Relaxed structures: Fm-3m Ar(111) on P-3m1 CaCd2Sb2(0001)

7 cells of Ar(111) on 4 of CaCd2Sb2(0001), with [3-1-2] along [11-20]; the film is strained by −3.6% and −3.6% in the plane and +3.2% along its normal. The learned potential PET-MAD placed the film on the substrate, for up to three pairs of terminations. DFT then relaxed up to 6 Å on each side of the interface, with the rest of the substrate held and the rest of the film rigid, and the same atoms of each slab alone.

The interface (Ar49Ca12Cd24Sb24), relaxed in r2SCAN+rVV10:
109
Lattice="9.3315 0 0 -4.6658 8.0813 0 0 0 56" pbc="T T F"
Cd 2.331 1.348 6.714
Cd 6.997 1.348 6.714
Cd -0.002 5.389 6.714
Cd 4.664 5.389 6.714
Sb -0.002 2.697 7.257
Sb 4.663 2.697 7.257
Sb -2.335 6.738 7.257
Sb 2.33 6.738 7.257
Ca 0.001 0 9.222
Ca 4.666 0 9.222
Ca -2.332 4.041 9.222
Ca 2.333 4.041 9.222
Sb 2.333 1.347 10.992
Sb 6.999 1.347 10.992
Sb 0 5.388 10.992
Sb 4.666 5.388 10.992
Cd 0 2.694 12.007
Cd 4.666 2.694 12.007
Cd -2.333 6.734 12.007
Cd 2.333 6.734 12.007
Cd 2.333 1.347 13.97
Cd 6.999 1.347 13.97
Cd 0 5.388 13.97
Cd 4.666 5.388 13.97
Sb 0 2.694 14.985
Sb 4.666 2.694 14.985
Sb -2.333 6.734 14.985
Sb 2.333 6.734 14.985
Ca 0 0 16.778
Ca 4.666 0 16.778
Ca -2.333 4.041 16.778
Ca 2.333 4.041 16.778
Sb 2.333 1.347 18.571
Sb 6.999 1.347 18.571
Sb 0 5.388 18.571
Sb 4.666 5.388 18.571
Cd 0 2.694 19.586
Cd 4.666 2.694 19.586
Cd -2.333 6.734 19.586
Cd 2.333 6.734 19.586
Cd 2.333 1.347 21.549
Cd 6.999 1.347 21.549
Cd 0 5.388 21.549
Cd 4.666 5.388 21.549
Sb 0.005 2.691 22.556
Sb 4.671 2.691 22.556
Sb -2.328 6.731 22.556
Sb 2.339 6.731 22.557
Ca 0.001 0.001 24.354
Ca 4.665 0 24.353
Ca 2.333 4.04 24.353
Ca 6.996 4.04 24.353
Sb 2.333 1.35 26.305
Sb 6.993 1.35 26.292
Sb -0.008 5.386 26.291
Sb 4.658 5.394 26.301
Cd -0.001 2.691 26.866
Cd 4.668 2.699 26.87
Cd -2.334 6.734 26.869
Cd 2.324 6.736 26.863
Ar 2.266 4.301 29.998
Ar 4.937 2.023 30.303
Ar -1.07 3.174 30.269
Ar -0.398 6.674 30.32
Ar 2.947 7.76 30.329
Ar 1.585 0.856 30.424
Ar 5.622 5.473 30.434
Ar 0.363 4.734 33.303
Ar 5.679 0.127 33.396
Ar -0.323 1.278 33.422
Ar 3.02 2.451 33.37
Ar 6.361 3.585 33.415
Ar 3.675 5.896 33.406
Ar -2.31 7.051 33.438
Ar 3.733 0.564 36.443
Ar 7.065 1.719 36.443
Ar 1.067 2.873 36.443
Ar 4.399 4.028 36.443
Ar -1.6 5.182 36.443
Ar 1.733 6.337 36.443
Ar -4.266 7.491 36.443
Ar 1.733 0.949 39.527
Ar 5.066 2.103 39.527
Ar -0.933 3.258 39.527
Ar 2.4 4.412 39.527
Ar 5.732 5.567 39.527
Ar -0.266 6.721 39.527
Ar 3.066 7.876 39.527
Ar 5.732 0.179 42.612
Ar -0.266 1.334 42.612
Ar 3.066 2.488 42.612
Ar 6.399 3.643 42.612
Ar 0.4 4.797 42.612
Ar 3.733 5.952 42.612
Ar -2.266 7.106 42.612
Ar 3.733 0.537 45.885
Ar 7.066 1.692 45.885
Ar 1.067 2.846 45.885
Ar 4.399 4.001 45.885
Ar -1.599 5.155 45.885
Ar 1.733 6.31 45.885
Ar -4.266 7.464 45.885
Ar 1.746 0.907 49.05
Ar 5.079 2.061 49.05
Ar -0.92 3.216 49.05
Ar 2.413 4.37 49.05
Ar 5.746 5.525 49.05
Ar -0.253 6.679 49.05
Ar 3.079 7.834 49.05

The strained slab of Fm-3m Ar(111) alone (Ar49), relaxed in r2SCAN+rVV10:
49
Lattice="9.3315 0 0 -4.6658 8.0813 0 0 0 33.6" pbc="T T F"
Ar 6.394 0.369 7.148
Ar 3.726 2.697 7.146
Ar 4.423 6.146 7.146
Ar 0.43 1.558 7.154
Ar 7.082 3.852 7.159
Ar 1.088 5.009 7.16
Ar -1.602 7.279 7.152
Ar 4.39 0.782 10.282
Ar 7.742 1.934 10.304
Ar 1.727 3.065 10.308
Ar 5.049 4.228 10.29
Ar -0.938 5.385 10.307
Ar 2.395 6.539 10.35
Ar -3.606 7.706 10.33
Ar 4.082 0.677 13.847
Ar 7.415 1.831 13.847
Ar 1.416 2.986 13.847
Ar 4.749 4.141 13.847
Ar -1.25 5.295 13.847
Ar 2.083 6.449 13.847
Ar -3.916 7.604 13.847
Ar 2.083 1.062 16.932
Ar 5.415 2.216 16.932
Ar -0.584 3.371 16.932
Ar 2.749 4.525 16.932
Ar -3.25 5.68 16.932
Ar 0.083 6.834 16.932
Ar 3.416 7.989 16.932
Ar 6.082 0.292 20.016
Ar 0.083 1.447 20.016
Ar 3.416 2.601 20.016
Ar 6.748 3.756 20.016
Ar 0.749 4.91 20.016
Ar 4.082 6.065 20.016
Ar -1.917 7.219 20.016
Ar 4.082 0.65 23.29
Ar 7.415 1.805 23.29
Ar 1.416 2.959 23.29
Ar 4.749 4.114 23.29
Ar -1.25 5.268 23.29
Ar 2.083 6.423 23.29
Ar -3.916 7.577 23.29
Ar 2.096 1.02 26.454
Ar 5.428 2.174 26.454
Ar -0.57 3.329 26.454
Ar 2.762 4.483 26.454
Ar -3.237 5.638 26.454
Ar 0.096 6.792 26.454
Ar 3.429 7.947 26.454
